Relaxed structures from a DFT study of Ti on Si's site at the C core of the basal 30° Shockley partial in SiC (P63mc)

They can include metastable forms and reference structures, such as a clean host or a free molecule. Learned potentials proposed many of the starting structures, and made any amorphous part.

The defect in the dipole's cell (C448Si447Ti, charge -1, net moment 1 μB), relaxed in r2SCAN:
896
Lattice="19.1785 -20.1684 -0.681 18.2296 20.1684 0.7312 0 0 12.3107" pbc="T T T"
Si 17.148 0.311 0.035
Si 20.818 -2.199 0.136
C 15.402 -0.331 0.091
Si 11.848 0.268 0.067
C 17.266 -17.957 0.188
Si 20.829 -17.332 0.19
C 20.882 -15.441 0.246
C 20.897 -5.353 0.244
Si 19.105 -4.728 0.231
C 19.054 -2.834 0.162
C 24.432 -2.8 0.187
Si 15.491 -2.218 0.196
Si 26.209 -2.137 0.198
C 15.55 -15.434 0.284
Si 19.111 -14.809 0.258
C 19.139 -12.913 0.29
C 24.497 -12.923 0.312
Si 15.584 -12.288 0.325
Si 20.925 -12.29 0.29
C 15.592 -10.404 0.325
C 20.931 -10.397 0.302
Si 17.369 -9.772 0.302
Si 22.714 -9.763 0.323
C 17.362 -7.879 0.285
C 22.706 -7.86 0.318
Si 15.582 -7.26 0.3
Si 20.919 -7.244 0.285
C 15.563 -5.376 0.273
Si 13.781 -4.755 0.312
Si 24.473 -4.696 0.279
C 13.744 -2.866 0.276
Si 10.243 -2.313 0.332
C 13.805 -12.904 0.364
C 10.257 -10.392 0.427
C 26.286 -10.398 0.383
Si 12.037 -9.774 0.376
C 12.033 -7.893 0.357
Si 10.252 -7.285 0.417
Si 26.285 -7.211 0.393
C 10.248 -5.415 0.42
C 26.28 -5.298 0.359
Si 28.071 -9.768 0.452
C 28.066 -7.853 0.478
Si 8.477 -4.785 0.491
Si 29.895 -4.698 0.543
C 8.48 -2.911 0.526
C 31.673 -5.349 0.596
C 29.939 -2.8 0.603
Si 4.996 -2.223 0.643
Si 8.632 0.242 0.552
C 3.215 -2.846 0.66
Si 31.753 -2.191 0.689
C 5.065 -0.331 0.736
C 31.879 -0.296 0.835
Si 3.321 0.313 0.768
Si 35.419 0.321 0.834
C 8.707 2.064 0.847
Si 30.142 0.344 0.91
C 3.413 2.203 0.864
Si 7.014 2.781 0.895
C 30.201 2.243 1.025
Si 33.738 2.846 0.959
C 7.08 4.689 0.992
Si 5.303 5.338 0.961
Si 7.111 7.862 1.041
Si 28.48 2.972 1.143
Si 10.694 5.309 1.13
Si 32.017 5.375 1.069
C 10.703 7.235 1.111
C 28.491 4.827 1.164
Si 26.711 5.421 1.242
C 26.709 7.297 1.233
Si 12.476 7.86 1.206
Si 28.488 7.905 1.173
C 12.47 9.762 1.218
Si 24.927 10.399 1.228
C 24.928 12.279 1.222
Si 12.473 12.924 1.249
C 25 2.252 1.317
C 12.506 4.689 1.271
C 23.184 4.753 1.325
Si 16.079 5.349 1.336
Si 21.406 5.372 1.347
C 16.056 7.247 1.289
C 21.386 7.264 1.313
Si 17.829 7.876 1.309
Si 23.155 7.896 1.286
C 17.82 9.766 1.295
C 23.15 9.775 1.266
Si 14.251 10.393 1.264
Si 19.597 10.399 1.294
C 14.255 12.295 1.283
C 19.604 12.292 1.299
Si 17.828 12.915 1.308
Si 23.158 12.907 1.268
C 17.852 14.805 1.337
C 23.172 14.787 1.297
Si 16.08 15.439 1.337
Si 21.409 15.43 1.334
Si 25.074 0.352 1.439
C 14.372 2.189 1.425
C 19.713 2.216 1.433
Si 12.554 2.786 1.386
Si 17.924 2.837 1.433
Si 23.225 2.865 1.375
C 17.87 4.726 1.365
C 16.13 17.334 1.398
Si 17.921 17.964 1.413
C 23.344 -0.297 1.529
Si 19.809 0.32 1.539
C 17.998 19.859 1.49
C 18.063 -0.322 1.58
Si 14.456 0.298 1.604
C 19.924 -17.959 1.715
Si 18.163 -17.329 1.736
C 16.395 -2.846 1.735
C 21.731 -2.822 1.698
Si 18.15 -2.209 1.689
Si 23.501 -2.182 1.691
C 12.674 -0.362 1.693
C 18.212 -15.439 1.791
Si 16.445 -14.805 1.823
Si 21.791 -14.816 1.794
C 21.816 -12.915 1.827
Si 18.251 -12.29 1.834
Si 23.606 -12.294 1.849
C 18.259 -10.401 1.84
Si 20.039 -9.768 1.838
C 14.694 -7.881 1.848
C 20.03 -7.871 1.825
Si 18.248 -7.252 1.817
C 18.226 -5.365 1.782
C 23.582 -5.334 1.821
Si 16.441 -4.738 1.794
Si 21.782 -4.718 1.777
C 27.207 -2.72 1.817
Si 12.828 -2.234 1.806
C 16.47 -12.912 1.854
Si 12.924 -12.275 1.914
C 12.928 -10.398 1.907
C 23.609 -10.395 1.868
Si 14.702 -9.771 1.867
Si 25.394 -9.76 1.914
C 25.387 -7.846 1.921
Si 12.913 -7.265 1.883
Si 23.598 -7.23 1.862
C 12.894 -5.38 1.867
Si 11.112 -4.755 1.942
Si 27.191 -4.654 1.904
C 11.066 -2.833 1.946
Si 9.364 -9.774 1.975
C 9.362 -7.9 1.961
Si 7.589 -7.276 2.021
Si 28.966 -7.223 2.034
C 7.597 -5.403 2.042
C 28.975 -5.316 2.051
Si 5.837 -4.752 2.101
Si 7.66 -2.26 2.109
Si 29.051 -2.159 2.144
Si 32.581 -4.722 2.159
C 5.87 -2.862 2.157
C 32.631 -2.824 2.226
Si 2.346 -2.208 2.21
C 7.81 -0.378 2.18
Si 34.43 -2.201 2.264
C 2.414 -0.314 2.286
Si 0.664 0.319 2.311
Si 6.021 0.288 2.265
Si 27.635 0.55 2.348
C 34.518 -0.305 2.362
Si 32.761 0.33 2.4
C 6.109 2.175 2.429
Si 4.338 2.818 2.421
C 29.274 -0.293 2.454
C 32.843 2.22 2.494
C 4.389 4.714 2.483
Ti 9.85 2.636 2.553
Si 31.091 2.862 2.566
C 9.801 4.753 2.629
C 31.124 4.75 2.614
Si 8.013 5.311 2.555
C 8.001 7.235 2.583
C 27.62 2.369 2.706
Si 29.37 5.419 2.695
C 29.377 7.295 2.704
Si 9.797 7.843 2.651
C 9.788 9.758 2.68
Si 11.57 10.394 2.748
Si 25.853 2.918 2.827
C 25.828 4.791 2.8
Si 13.398 5.332 2.812
Si 24.055 5.397 2.848
C 13.379 7.238 2.765
C 24.044 7.281 2.823
Si 15.155 7.867 2.816
Si 20.494 7.884 2.849
Si 25.818 7.903 2.778
C 15.147 9.762 2.81
C 20.487 9.77 2.831
C 25.816 9.776 2.759
Si 16.926 10.395 2.831
Si 22.262 10.402 2.81
C 11.57 12.304 2.773
C 16.933 12.292 2.843
C 22.267 12.289 2.81
Si 15.153 12.917 2.831
Si 20.495 12.914 2.838
C 22.36 2.23 2.933
C 15.198 4.714 2.878
C 20.531 4.736 2.898
Si 18.747 5.36 2.896
C 18.723 7.255 2.855
C 15.178 14.81 2.861
C 20.515 14.8 2.867
Si 18.748 15.436 2.885
C 18.792 17.329 2.942
C 26.055 -0.247 2.992
Si 22.447 0.335 3.05
C 11.806 2.099 2.971
C 17.052 2.206 2.983
Si 15.252 2.822 2.965
Si 20.58 2.847 2.957
C 15.409 -0.333 3.139
C 20.702 -0.311 3.097
Si 17.153 0.311 3.095
C 19.051 -2.834 3.243
Si 20.815 -2.199 3.216
C 17.266 -17.956 3.265
Si 20.832 -17.333 3.266
C 20.884 -15.442 3.323
Si 19.112 -14.809 3.335
C 15.564 -5.377 3.348
C 20.896 -5.353 3.323
Si 19.104 -4.728 3.31
C 13.744 -2.87 3.334
C 24.449 -2.787 3.263
Si 15.491 -2.22 3.262
Si 26.236 -2.118 3.282
Si 11.827 0.257 3.303
C 15.551 -15.434 3.361
C 13.806 -12.904 3.442
C 19.139 -12.913 3.367
C 24.497 -12.922 3.39
Si 15.585 -12.288 3.401
Si 20.925 -12.29 3.367
C 15.592 -10.404 3.4
C 20.931 -10.398 3.38
Si 17.369 -9.772 3.379
Si 22.714 -9.764 3.401
C 12.033 -7.893 3.434
C 17.362 -7.879 3.361
C 22.705 -7.862 3.396
Si 15.583 -7.26 3.377
Si 20.918 -7.244 3.363
C 26.283 -5.298 3.435
Si 13.783 -4.757 3.385
Si 24.479 -4.69 3.357
C 10.257 -10.39 3.505
C 26.287 -10.399 3.463
Si 12.037 -9.774 3.452
Si 28.072 -9.768 3.528
Si 10.253 -7.286 3.485
Si 26.285 -7.212 3.469
C 10.248 -5.417 3.49
C 28.067 -7.853 3.555
Si 8.477 -4.789 3.581
Si 29.893 -4.7 3.626
C 8.475 -2.918 3.639
Si 10.232 -2.309 3.594
C 31.672 -5.349 3.675
C 3.217 -2.846 3.732
C 29.935 -2.802 3.693
Si 4.998 -2.222 3.712
Si 31.747 -2.187 3.773
C 5.075 -0.329 3.782
Si 3.326 0.312 3.827
Si 8.592 0.254 3.824
C 31.858 -0.293 3.931
Si 35.421 0.321 3.912
C 3.418 2.201 3.941
Si 30.101 0.352 4.005
Si 7.032 2.803 4.011
Si 33.738 2.846 4.037
Si 5.301 5.342 4.038
C 8.769 2.114 4.141
C 30.204 2.241 4.109
C 7.08 4.698 4.071
Si 32.018 5.375 4.146
Si 7.112 7.862 4.115
C 10.228 -0.5 4.159
Si 28.474 2.928 4.229
C 28.486 4.803 4.245
Si 10.703 5.307 4.193
C 10.701 7.229 4.21
C 12.518 4.7 4.349
Si 26.713 5.415 4.32
C 26.71 7.294 4.31
Si 12.477 7.858 4.29
Si 28.487 7.907 4.251
C 12.469 9.761 4.297
C 23.15 9.775 4.344
Si 14.25 10.392 4.342
Si 24.927 10.4 4.305
C 24.929 12.28 4.298
Si 12.472 12.924 4.327
Si 23.158 12.908 4.344
C 25 2.261 4.392
Si 23.226 2.866 4.45
C 17.87 4.725 4.444
C 23.184 4.754 4.402
Si 16.079 5.349 4.416
Si 21.406 5.373 4.424
C 16.055 7.247 4.368
C 21.386 7.265 4.39
Si 17.829 7.876 4.387
Si 23.154 7.896 4.363
C 17.82 9.766 4.373
Si 19.597 10.399 4.371
C 14.254 12.294 4.36
C 19.604 12.292 4.377
Si 17.828 12.915 4.386
C 17.852 14.805 4.416
C 23.172 14.789 4.37
Si 16.081 15.439 4.415
Si 21.409 15.431 4.409
Si 25.114 0.37 4.5
C 14.409 2.194 4.532
C 19.712 2.215 4.513
Si 12.597 2.799 4.465
Si 17.923 2.835 4.515
C 16.131 17.334 4.475
Si 17.921 17.964 4.491
C 23.365 -0.289 4.59
Si 19.8 0.32 4.62
C 17.999 19.859 4.569
C 18.046 -0.32 4.662
Si 14.547 0.298 4.677
C 19.927 -17.96 4.792
Si 18.164 -17.33 4.813
C 16.384 -2.843 4.815
C 21.735 -2.82 4.773
Si 18.143 -2.208 4.768
Si 23.506 -2.174 4.764
C 12.863 -0.383 4.766
C 18.212 -15.439 4.869
Si 16.445 -14.805 4.901
Si 21.788 -14.812 4.872
C 16.469 -12.912 4.932
C 21.815 -12.913 4.905
Si 18.251 -12.29 4.911
Si 23.607 -12.295 4.927
C 18.259 -10.401 4.917
C 23.609 -10.395 4.947
Si 14.707 -9.776 4.945
Si 20.038 -9.768 4.916
C 14.706 -7.894 4.925
C 20.029 -7.871 4.903
Si 18.246 -7.252 4.895
Si 23.598 -7.23 4.938
C 12.928 -5.42 4.946
C 18.223 -5.364 4.86
C 23.583 -5.334 4.895
Si 16.436 -4.737 4.873
Si 21.784 -4.716 4.853
C 27.197 -2.73 4.898
Si 12.88 -2.263 4.888
Si 12.924 -12.274 4.991
C 12.929 -10.397 4.984
Si 25.394 -9.759 4.992
C 9.365 -7.892 5.04
C 25.388 -7.845 4.998
Si 12.93 -7.285 4.961
Si 11.154 -4.835 5.016
Si 27.188 -4.658 4.983
C 11.17 -3.008 5.019
Si 9.366 -9.77 5.053
Si 7.588 -7.278 5.099
Si 28.965 -7.225 5.112
C 7.589 -5.407 5.122
C 28.973 -5.32 5.13
Si 5.827 -4.757 5.179
Si 32.582 -4.723 5.236
C 5.84 -2.874 5.236
Si 7.601 -2.255 5.192
Si 29.022 -2.148 5.223
C 32.635 -2.827 5.302
Si 2.352 -2.209 5.288
Si 34.432 -2.201 5.34
C 7.61 -0.37 5.285
C 2.432 -0.314 5.362
C 34.524 -0.306 5.437
Si 0.671 0.318 5.388
Si 5.927 0.302 5.357
C 29.161 -0.262 5.515
Si 32.772 0.331 5.469
C 6.086 2.188 5.515
Si 4.326 2.83 5.503
C 32.846 2.221 5.571
Si 31.095 2.864 5.64
C 4.384 4.721 5.561
Si 8.007 5.307 5.629
Si 9.808 2.741 5.672
C 9.802 4.657 5.703
C 31.126 4.752 5.691
C 8.011 7.224 5.66
Si 9.797 7.852 5.731
C 27.591 2.373 5.779
Si 29.371 5.421 5.764
C 13.381 7.236 5.848
C 29.377 7.297 5.778
C 9.787 9.761 5.76
C 25.817 9.778 5.836
Si 11.57 10.394 5.825
C 10.246 -0.514 5.902
Si 25.838 2.929 5.901
C 25.823 4.798 5.879
Si 13.399 5.332 5.891
Si 24.052 5.4 5.925
C 18.724 7.256 5.933
C 24.043 7.284 5.9
Si 15.156 7.867 5.895
Si 20.495 7.884 5.927
Si 25.818 7.904 5.855
C 15.146 9.762 5.888
C 20.487 9.77 5.909
Si 16.926 10.395 5.909
Si 22.263 10.402 5.888
C 11.57 12.303 5.851
C 16.932 12.292 5.92
C 22.268 12.29 5.887
Si 15.153 12.916 5.909
Si 20.496 12.915 5.916
C 15.179 14.808 5.939
C 20.517 14.801 5.945
C 25.948 -0.285 6.048
C 11.655 2.153 5.973
C 22.364 2.23 6.011
Si 20.583 2.847 6.036
C 15.2 4.718 5.963
C 20.532 4.736 5.976
Si 18.748 5.361 5.974
Si 18.749 15.437 5.963
C 18.795 17.331 6.019
Si 22.459 0.335 6.117
Si 27.59 0.554 6.142
C 17.057 2.207 6.074
Si 15.261 2.826 6.054
C 20.71 -0.311 6.171
Si 11.874 0.264 6.205
Si 17.152 0.312 6.197
C 17.264 -17.957 6.343
Si 20.829 -17.333 6.345
C 19.053 -2.834 6.318
C 24.432 -2.799 6.342
Si 20.818 -2.199 6.292
C 15.405 -0.332 6.255
C 15.55 -15.434 6.439
C 20.883 -15.442 6.401
Si 19.111 -14.809 6.413
C 19.139 -12.913 6.445
Si 20.925 -12.29 6.446
C 17.362 -7.879 6.441
Si 20.919 -7.244 6.44
C 15.564 -5.377 6.429
C 20.897 -5.353 6.399
Si 19.105 -4.728 6.387
Si 24.473 -4.696 6.435
C 13.746 -2.868 6.437
Si 15.493 -2.218 6.355
Si 26.208 -2.137 6.353
C 13.805 -12.904 6.52
C 24.501 -12.927 6.467
Si 15.584 -12.288 6.48
C 15.592 -10.404 6.48
C 20.931 -10.398 6.458
C 26.288 -10.402 6.54
Si 12.037 -9.774 6.531
Si 17.369 -9.772 6.457
Si 22.714 -9.763 6.479
C 12.033 -7.894 6.512
C 22.706 -7.86 6.473
Si 15.583 -7.26 6.455
Si 26.285 -7.211 6.548
C 26.28 -5.298 6.515
Si 13.783 -4.756 6.47
Si 10.25 -2.315 6.49
C 10.257 -10.392 6.582
Si 28.071 -9.767 6.607
C 28.066 -7.853 6.633
Si 10.253 -7.285 6.572
C 10.25 -5.416 6.575
Si 8.479 -4.785 6.647
Si 29.895 -4.698 6.699
C 8.486 -2.911 6.685
Si 8.665 0.252 6.732
C 31.673 -5.349 6.752
C 3.216 -2.846 6.815
C 29.939 -2.8 6.759
Si 4.996 -2.222 6.798
Si 31.753 -2.191 6.844
C 5.067 -0.33 6.892
Si 3.321 0.312 6.924
C 31.878 -0.296 6.99
Si 35.418 0.321 6.989
C 3.414 2.201 7.02
Si 30.142 0.344 7.065
C 8.853 2.117 7.135
Si 7.05 2.784 7.079
Si 33.736 2.846 7.114
C 7.089 4.684 7.146
Si 5.304 5.335 7.115
C 30.201 2.243 7.18
Si 32.016 5.375 7.224
Si 7.114 7.858 7.193
Si 28.48 2.972 7.298
C 28.491 4.827 7.319
Si 10.699 5.296 7.277
C 10.693 7.215 7.281
Si 28.488 7.905 7.328
C 12.502 4.686 7.425
Si 26.71 5.42 7.397
C 16.057 7.249 7.447
C 26.709 7.297 7.388
Si 12.474 7.854 7.367
Si 23.155 7.896 7.442
C 12.465 9.757 7.375
C 23.15 9.775 7.422
Si 14.249 10.39 7.42
Si 19.597 10.399 7.449
Si 24.927 10.399 7.383
C 14.253 12.293 7.438
C 24.928 12.278 7.377
Si 12.472 12.923 7.404
Si 23.158 12.908 7.423
C 25.001 2.252 7.473
Si 12.529 2.786 7.526
Si 23.226 2.865 7.53
C 17.872 4.728 7.523
C 23.185 4.753 7.481
Si 16.081 5.352 7.494
Si 21.406 5.373 7.502
C 21.386 7.265 7.468
Si 17.83 7.877 7.465
C 17.82 9.767 7.45
C 19.603 12.292 7.454
Si 17.828 12.915 7.463
C 17.851 14.805 7.493
C 23.172 14.789 7.452
Si 16.08 15.439 7.493
Si 21.409 15.431 7.489
Si 25.075 0.352 7.594
C 14.35 2.191 7.593
C 19.716 2.216 7.592
Si 17.928 2.838 7.595
C 16.129 17.334 7.553
Si 17.92 17.964 7.568
C 17.997 19.859 7.645
C 18.065 -0.322 7.739
C 23.345 -0.297 7.685
Si 19.81 0.321 7.697
Si 18.151 -2.21 7.847
Si 23.501 -2.182 7.847
Si 14.455 0.299 7.765
C 19.92 -17.959 7.868
Si 18.161 -17.328 7.89
C 18.211 -15.439 7.946
Si 21.791 -14.816 7.949
C 18.226 -5.365 7.938
Si 21.782 -4.718 7.932
C 16.396 -2.847 7.893
C 21.731 -2.822 7.853
C 12.667 -0.352 7.857
Si 16.444 -14.805 7.978
C 16.469 -12.912 8.009
C 21.817 -12.916 7.982
Si 18.251 -12.29 7.989
Si 23.608 -12.296 8.004
C 18.259 -10.401 7.995
C 23.609 -10.396 8.023
Si 14.702 -9.771 8.022
Si 20.039 -9.768 7.993
C 14.695 -7.881 8.003
C 20.03 -7.871 7.98
Si 12.913 -7.266 8.039
Si 18.248 -7.252 7.973
Si 23.598 -7.231 8.017
C 12.895 -5.381 8.024
C 23.582 -5.334 7.976
Si 16.441 -4.738 7.951
C 27.207 -2.72 7.972
Si 12.829 -2.233 7.966
Si 12.924 -12.275 8.069
C 12.928 -10.398 8.062
Si 9.365 -9.775 8.13
Si 25.394 -9.761 8.069
C 9.362 -7.901 8.116
C 25.387 -7.847 8.076
Si 11.114 -4.758 8.097
Si 27.191 -4.654 8.06
C 11.068 -2.836 8.104
Si 7.589 -7.277 8.175
Si 28.965 -7.223 8.19
C 7.596 -5.405 8.196
C 28.975 -5.316 8.207
Si 5.837 -4.751 8.256
Si 32.581 -4.722 8.315
C 5.873 -2.86 8.311
Si 7.663 -2.26 8.263
Si 29.051 -2.159 8.299
C 7.819 -0.37 8.334
C 32.631 -2.824 8.382
Si 2.344 -2.209 8.365
Si 34.43 -2.201 8.419
C 2.41 -0.315 8.439
Si 6.02 0.285 8.42
C 34.518 -0.305 8.518
Si 0.661 0.319 8.464
Si 27.636 0.55 8.503
C 29.274 -0.293 8.61
Si 32.761 0.33 8.555
C 6.116 2.172 8.583
C 32.842 2.22 8.649
Si 4.337 2.817 8.574
C 4.391 4.712 8.638
Si 31.091 2.861 8.721
Si 8 5.305 8.712
C 8.008 7.221 8.739
Si 9.777 2.725 8.762
C 9.792 4.646 8.78
C 31.124 4.75 8.77
Si 9.794 7.848 8.809
C 9.787 9.757 8.836
C 27.621 2.369 8.861
Si 29.37 5.419 8.85
C 13.378 7.233 8.922
C 29.376 7.295 8.859
Si 25.818 7.903 8.933
C 25.816 9.776 8.914
Si 11.569 10.393 8.903
C 11.569 12.302 8.929
Si 25.853 2.918 8.982
C 15.195 4.716 9.033
C 25.829 4.791 8.955
Si 13.395 5.329 8.966
Si 24.056 5.397 9.003
C 18.725 7.257 9.011
C 24.044 7.281 8.978
Si 15.156 7.867 8.972
Si 20.495 7.885 9.005
C 15.145 9.761 8.965
C 20.487 9.77 8.986
Si 16.926 10.395 8.986
Si 22.263 10.402 8.965
C 16.932 12.292 8.998
C 22.267 12.289 8.965
Si 15.152 12.916 8.987
Si 20.495 12.914 8.993
C 15.177 14.809 9.017
C 20.515 14.8 9.022
Si 18.748 15.436 9.041
C 26.056 -0.247 9.147
C 11.608 2.137 9.068
C 17.042 2.207 9.141
C 22.362 2.23 9.089
Si 15.239 2.824 9.12
Si 20.583 2.848 9.114
C 20.532 4.737 9.054
Si 18.749 5.362 9.052
C 18.791 17.329 9.096
Si 22.449 0.335 9.205
C 15.405 -0.334 9.297
C 20.704 -0.312 9.253
Si 17.151 0.311 9.252
C 17.265 -17.956 9.421
Si 20.826 -17.333 9.417
C 19.053 -2.834 9.398
C 24.449 -2.787 9.419
Si 15.491 -2.221 9.419
Si 20.816 -2.199 9.372
Si 26.237 -2.118 9.437
C 15.55 -15.434 9.517
C 20.882 -15.441 9.477
Si 19.111 -14.809 9.49
C 19.139 -12.913 9.522
C 24.498 -12.923 9.545
Si 20.925 -12.29 9.523
C 20.931 -10.398 9.535
Si 17.369 -9.772 9.534
C 17.362 -7.879 9.517
Si 15.582 -7.26 9.532
Si 20.918 -7.244 9.518
C 15.563 -5.376 9.504
C 20.896 -5.354 9.478
Si 13.782 -4.756 9.541
Si 19.105 -4.729 9.466
Si 24.479 -4.69 9.512
C 13.742 -2.866 9.493
Si 11.79 0.256 9.457
C 13.805 -12.904 9.597
Si 15.584 -12.288 9.556
C 15.592 -10.404 9.555
C 26.287 -10.402 9.617
Si 12.037 -9.774 9.607
Si 22.714 -9.764 9.556
C 12.033 -7.894 9.589
C 22.705 -7.862 9.551
Si 10.253 -7.287 9.64
Si 26.285 -7.211 9.624
C 10.248 -5.419 9.645
C 26.282 -5.298 9.59
C 10.257 -10.39 9.661
Si 28.07 -9.766 9.684
C 28.066 -7.852 9.709
Si 8.476 -4.793 9.734
Si 10.227 -2.317 9.748
C 31.672 -5.349 9.83
Si 29.893 -4.7 9.781
C 8.472 -2.925 9.791
C 29.935 -2.802 9.849
C 3.214 -2.847 9.886
Si 4.995 -2.223 9.866
Si 31.747 -2.187 9.929
C 5.068 -0.331 9.93
Si 3.32 0.312 9.978
Si 8.585 0.257 9.98
C 31.859 -0.293 10.087
Si 35.42 0.322 10.067
C 3.408 2.202 10.086
Si 30.102 0.352 10.16
C 8.8 2.134 10.206
Si 7.024 2.797 10.165
Si 33.737 2.847 10.192
C 7.078 4.693 10.226
Si 5.298 5.34 10.195
C 10.213 -0.511 10.305
C 30.204 2.241 10.264
Si 32.017 5.375 10.302
Si 7.113 7.858 10.274
Si 28.475 2.928 10.385
C 28.486 4.803 10.401
Si 10.694 5.295 10.358
C 10.692 7.214 10.355
Si 12.474 7.851 10.443
Si 28.487 7.907 10.406
C 25.001 2.261 10.547
C 12.502 4.691 10.497
Si 26.713 5.415 10.476
C 16.056 7.247 10.522
C 21.386 7.265 10.546
C 26.71 7.294 10.466
Si 17.829 7.876 10.542
Si 23.155 7.897 10.519
C 12.465 9.755 10.452
C 17.82 9.766 10.528
C 23.151 9.776 10.499
Si 14.249 10.39 10.498
Si 19.597 10.399 10.527
Si 24.927 10.399 10.46
C 14.253 12.292 10.516
C 19.604 12.292 10.532
C 24.929 12.279 10.453
Si 12.472 12.923 10.482
Si 17.828 12.915 10.541
Si 23.158 12.908 10.498
C 23.172 14.789 10.524
Si 12.524 2.798 10.607
Si 23.227 2.866 10.606
C 17.869 4.726 10.598
C 23.185 4.754 10.558
Si 16.078 5.349 10.57
Si 21.407 5.373 10.58
C 17.852 14.805 10.571
Si 16.081 15.438 10.57
Si 21.408 15.43 10.564
C 16.13 17.334 10.63
Si 17.92 17.964 10.646
C 23.365 -0.289 10.745
Si 25.114 0.37 10.655
C 14.355 2.193 10.665
C 19.711 2.215 10.667
Si 17.922 2.835 10.667
C 17.998 19.859 10.724
C 18.047 -0.321 10.816
Si 14.532 0.299 10.829
Si 19.8 0.32 10.774
C 19.926 -17.96 10.946
C 21.736 -2.82 10.928
Si 18.144 -2.209 10.923
Si 23.507 -2.174 10.919
C 12.84 -0.361 10.919
Si 18.164 -17.33 10.968
C 18.212 -15.439 11.024
Si 21.786 -14.811 11.027
C 18.223 -5.364 11.016
Si 16.436 -4.737 11.028
Si 21.785 -4.716 11.009
C 16.385 -2.843 10.97
Si 12.87 -2.256 11.041
Si 16.445 -14.805 11.056
C 16.469 -12.912 11.087
C 21.814 -12.912 11.06
Si 12.924 -12.274 11.146
Si 18.251 -12.289 11.067
Si 23.606 -12.294 11.083
C 12.928 -10.397 11.14
C 18.258 -10.401 11.073
C 23.609 -10.395 11.101
Si 14.707 -9.776 11.1
Si 20.038 -9.768 11.071
Si 25.394 -9.759 11.146
C 14.705 -7.894 11.081
C 20.029 -7.871 11.058
Si 12.93 -7.286 11.117
Si 18.246 -7.252 11.051
Si 23.598 -7.23 11.093
C 12.927 -5.42 11.1
C 23.583 -5.334 11.05
Si 27.188 -4.658 11.138
C 27.198 -2.73 11.053
Si 9.366 -9.771 11.208
C 9.365 -7.893 11.195
C 25.388 -7.845 11.153
Si 11.152 -4.836 11.172
C 11.165 -3.009 11.173
Si 7.588 -7.278 11.255
Si 28.965 -7.225 11.268
C 7.588 -5.409 11.277
C 28.973 -5.32 11.285
Si 5.825 -4.76 11.334
Si 7.593 -2.26 11.339
Si 32.583 -4.723 11.391
C 5.834 -2.879 11.39
Si 2.352 -2.209 11.443
Si 29.022 -2.148 11.378
C 7.592 -0.385 11.417
C 32.636 -2.827 11.457
Si 34.432 -2.201 11.496
C 2.431 -0.314 11.517
Si 0.671 0.318 11.543
Si 5.916 0.299 11.504
C 34.525 -0.306 11.593
Si 32.773 0.331 11.624
C 6.055 2.185 11.646
Si 4.311 2.829 11.646
C 29.161 -0.262 11.671
C 32.846 2.221 11.727
C 4.38 4.721 11.716
Si 9.753 2.733 11.831
Si 31.095 2.864 11.795
C 31.126 4.752 11.846
Si 7.999 5.307 11.793
C 8.009 7.226 11.818
C 27.592 2.373 11.935
C 9.79 4.654 11.859
Si 29.372 5.421 11.919
C 29.377 7.296 11.933
Si 9.796 7.854 11.885
C 9.786 9.762 11.911
C 10.228 -0.516 12.044
C 25.823 4.798 12.035
Si 13.395 5.327 12.048
C 13.38 7.232 11.997
Si 15.156 7.865 12.049
Si 25.818 7.904 12.01
C 15.146 9.761 12.043
C 25.817 9.778 11.991
Si 11.569 10.394 11.981
Si 22.263 10.402 12.043
C 11.57 12.303 12.006
C 22.268 12.29 12.043
C 11.619 2.157 12.149
Si 25.838 2.929 12.057
C 15.196 4.715 12.111
C 20.532 4.736 12.13
Si 18.748 5.361 12.129
Si 24.052 5.401 12.081
C 18.724 7.256 12.088
C 24.043 7.284 12.056
Si 20.495 7.884 12.082
C 20.487 9.77 12.064
Si 16.926 10.394 12.064
C 16.932 12.291 12.075
Si 15.153 12.916 12.064
Si 20.496 12.915 12.071
C 15.179 14.808 12.094
C 20.517 14.801 12.1
Si 18.749 15.437 12.118
C 25.948 -0.285 12.204
C 17.047 2.206 12.216
C 22.364 2.23 12.166
Si 15.247 2.823 12.193
Si 20.582 2.847 12.19
C 18.795 17.331 12.175
C 20.711 -0.312 12.325
Si 22.459 0.335 12.272
Si 27.59 0.554 12.298
